Relaxed structures from a DFT study of Sb on Ge's site at the extrinsic stacking fault on (111) in Ge (Fd-3m)

They can include metastable forms, forms that only their symmetry keeps from distorting, and reference structures, such as a clean host or a free molecule. Many lattices were held, and may come from another functional. Learned potentials proposed many of the starting structures, and made any amorphous part.

A periodic cell with the fault and a point defect at one site (167 Ge and 1 Sb atoms, charge +1), relaxed in r2SCAN:
168
Lattice="12.0491 -6.9566 0 0 13.9131 0 0 0 22.9983" pbc="T T T"
Ge 6.022 -3.477 2.442
Ge 10.031 -3.475 2.447
Ge 4.026 0.007 2.448
Ge 8.033 0 2.442
Ge 2.02 3.482 2.447
Ge 6.029 3.48 2.442
Ge 10.043 3.466 2.447
Ge 0 6.952 2.442
Ge 4.017 6.956 2.443
Ge 8.024 6.963 2.447
Ge 2.007 10.423 2.448
Ge 0.001 0 2.615
Ge 8.027 -4.634 3.268
Ge 2.045 -1.18 3.288
Ge 6.03 -1.161 3.266
Ge 10.041 -1.156 3.266
Ge 4.024 2.323 3.268
Ge 8.031 2.316 3.266
Ge 0.001 2.359 3.288
Ge 2.01 5.801 3.267
Ge 6.022 5.795 3.266
Ge 10.007 5.777 3.288
Ge 0.001 9.267 3.268
Ge 4.021 9.273 3.267
Ge 8.032 -4.637 5.725
Ge 2.018 -1.165 5.744
Ge 6.026 -1.16 5.724
Ge 10.041 -1.16 5.724
Ge 0.001 2.328 5.743
Ge 4.019 2.319 5.726
Ge 8.033 2.317 5.724
Ge 2.01 5.797 5.724
Ge 6.025 5.796 5.724
Ge 10.033 5.791 5.743
Ge 0.001 9.272 5.725
Ge 4.017 9.274 5.724
Ge 10.04 -5.796 6.546
Ge 8.034 -2.319 6.544
Ge 2.013 1.161 6.547
Ge 6.027 1.158 6.545
Ge 10.042 1.159 6.544
Ge 4.018 4.638 6.545
Ge 2.011 8.115 6.545
Ge 6.026 8.115 6.544
Ge 0.002 11.591 6.546
Ge 4.026 -2.324 6.553
Ge 0.001 4.647 6.553
Ge 8.026 4.632 6.553
Ge 10.041 -5.797 9.025
Ge 4.021 -2.321 9.03
Ge 8.034 -2.319 9.023
Ge 2.01 1.159 9.026
Ge 6.026 1.159 9.024
Ge 10.042 1.159 9.023
Ge 0.001 4.641 9.03
Ge 4.017 4.637 9.024
Ge 8.031 4.636 9.03
Ge 2.009 8.116 9.024
Ge 6.026 8.115 9.023
Ge 0.001 11.593 9.026
Ge 8.032 -4.638 9.841
Ge 2.01 -1.161 9.842
Ge 6.027 -1.159 9.843
Ge 10.04 -1.159 9.843
Ge 0 2.319 9.842
Ge 4.018 2.318 9.842
Ge 8.033 2.316 9.843
Ge 2.01 5.797 9.843
Ge 6.023 5.797 9.843
Ge 10.041 5.796 9.841
Ge 0 9.274 9.842
Ge 4.017 9.272 9.843
Ge 8.033 -4.637 12.294
Ge 2.01 -1.159 12.295
Ge 6.027 -1.158 12.295
Ge 10.041 -1.159 12.295
Ge 0.001 2.319 12.294
Ge 4.019 2.32 12.295
Ge 8.035 2.318 12.295
Ge 2.011 5.798 12.295
Ge 6.025 5.799 12.295
Ge 10.042 5.797 12.294
Ge 0.002 9.275 12.295
Ge 4.018 9.274 12.295
Ge 6.024 -3.478 13.11
Ge 10.041 -3.478 13.111
Ge 0.001 0 13.112
Ge 4.018 0 13.112
Ge 8.034 0 13.114
Ge 2.009 3.478 13.111
Ge 6.027 3.479 13.11
Ge 10.042 3.478 13.111
Ge 0.001 6.954 13.11
Ge 4.017 6.956 13.115
Ge 8.033 6.956 13.111
Ge 2.009 10.434 13.112
Ge 6.02 -3.476 15.587
Ge 10.039 -3.477 15.589
Ge 0 0 15.591
Ge 4.018 0.001 15.59
Ge 8.032 0 15.593
Ge 2.01 3.48 15.59
Ge 6.029 3.481 15.587
Ge 10.041 3.476 15.59
Ge 0 6.951 15.587
Ge 4.016 6.957 15.593
Ge 8.031 6.957 15.589
Ge 2.009 10.433 15.59
Ge 8.028 -4.635 16.401
Ge 2.01 -1.16 16.407
Ge 6.025 -1.158 16.411
Ge 10.041 -1.159 16.411
Ge 0 2.321 16.406
Ge 4.022 2.323 16.401
Ge 8.034 2.319 16.411
Ge 2.009 5.798 16.412
Ge 6.025 5.798 16.411
Ge 10.041 5.797 16.406
Ge 0.001 9.27 16.401
Ge 4.017 9.276 16.412
Ge 8.017 -4.629 18.855
Ge 2.019 -1.165 18.865
Ge 6.026 -1.158 18.868
Ge 10.038 -1.158 18.868
Ge 0 2.332 18.864
Ge 4.031 2.329 18.855
Ge 8.032 2.316 18.868
Ge 2.009 5.799 18.869
Ge 6.022 5.799 18.868
Ge 10.03 5.79 18.864
Ge -0.001 9.257 18.855
Ge 4.015 9.273 18.869
Ge 10.032 -5.791 19.645
Ge 2.019 1.166 19.646
Ge 0 11.583 19.646
Ge 4.024 -2.323 19.688
Ge 8.032 -2.317 19.689
Ge 6.026 1.159 19.69
Ge 10.039 1.158 19.69
Ge 0 4.646 19.687
Ge 4.016 4.641 19.69
Ge 8.026 4.634 19.687
Ge 2.01 8.115 19.69
Ge 6.022 8.115 19.69
Ge 9.9 -5.716 22.094
Ge 4.023 -2.322 22.145
Ge 8.017 -2.307 22.148
Ge 10.037 1.14 22.149
Ge 2.149 1.241 22.095
Ge 6.043 1.166 22.149
Ge 0 4.645 22.145
Ge 8.027 4.634 22.144
Ge 4.031 4.65 22.149
Ge 2.012 8.096 22.149
Ge 6.006 8.123 22.148
Ge 0.001 11.431 22.095
Ge 6.025 -3.479 22.982
Ge 10.032 -3.435 22.987
Sb 0.001 0 22.979
Ge 4.06 -0.013 22.988
Ge 8.033 -0.001 22.982
Ge 10.009 3.448 22.987
Ge 2.019 3.522 22.987
Ge 6.025 3.479 22.982
Ge 7.99 6.943 22.987
Ge 0 6.958 22.982
Ge 4.017 6.957 22.983
Ge 2.042 10.404 22.988
